Relaxed crystal structures

Nb7Mo5 (Cmmm), relaxed in r2SCAN:
{"group": "Cmmm", "cell": {"a": 6.481, "b": 19.431, "c": 3.22}, "sites": [["Nb", "2a", 0, 0, 0], ["Nb", "4i", 0, 0.1703, 0], ["Nb", "8q", 0.2425, 0.4161, 0.5], ["Mo", "2b", 0.5, 0, 0], ["Mo", "4f", 0.25, 0.25, 0.5], ["Mo", "4i", 0, 0.3312, 0]]}

Nb3Mo3Al2 (Pmm2), relaxed in r2SCAN:
{"group": "Pmm2", "cell": {"a": 5.063, "b": 5.07, "c": 5.053}, "sites": [["Al", "1a", 0, 0, 0], ["Al", "1d", 0.5, 0.5, 0.5053], ["Nb", "2e", 0.2531, 0, 0.5026], ["Mo", "2h", 0.5, 0.2491, 0.0007], ["Nb", "1b", 0, 0.5, 0.2495], ["Mo", "1b", 0, 0.5, 0.7528]]}

Nb3Mo3SnSi (R3), relaxed in r2SCAN:
{"group": "R3", "cell": {"a": 7.198, "c": 8.831}, "sites": [["Nb", "9b", 0.0047, 0.7513, 0], ["Mo", "9b", 0.0855, 0.4159, 0.1629], ["Sn", "3a", 0, 0, 0.7469], ["Si", "3a", 0, 0, 0.248]]}

Nb3Mo3Ge2 (R32), relaxed in r2SCAN:
{"group": "R32", "cell": {"a": 7.113, "c": 8.729}, "sites": [["Nb", "9d", 0.748, 0, 0], ["Mo", "9e", 0.2483, 0, 0.5], ["Ge", "6c", 0, 0, 0.2491]]}

Nb9Mo7 (P4/mmm), relaxed in r2SCAN:
{"group": "P4/mmm", "cell": {"a": 3.226, "c": 25.887}, "sites": [["Mo", "1a", 0, 0, 0], ["Nb", "2h", 0.5, 0.5, 0.0619], ["Mo", "2g", 0, 0, 0.1248], ["Nb", "2h", 0.5, 0.5, 0.1851], ["Nb", "2g", 0, 0, 0.2528], ["Mo", "2h", 0.5, 0.5, 0.3132], ["Nb", "2g", 0, 0, 0.376], ["Mo", "2h", 0.5, 0.5, 0.438], ["Nb", "1b", 0, 0, 0.5]]}
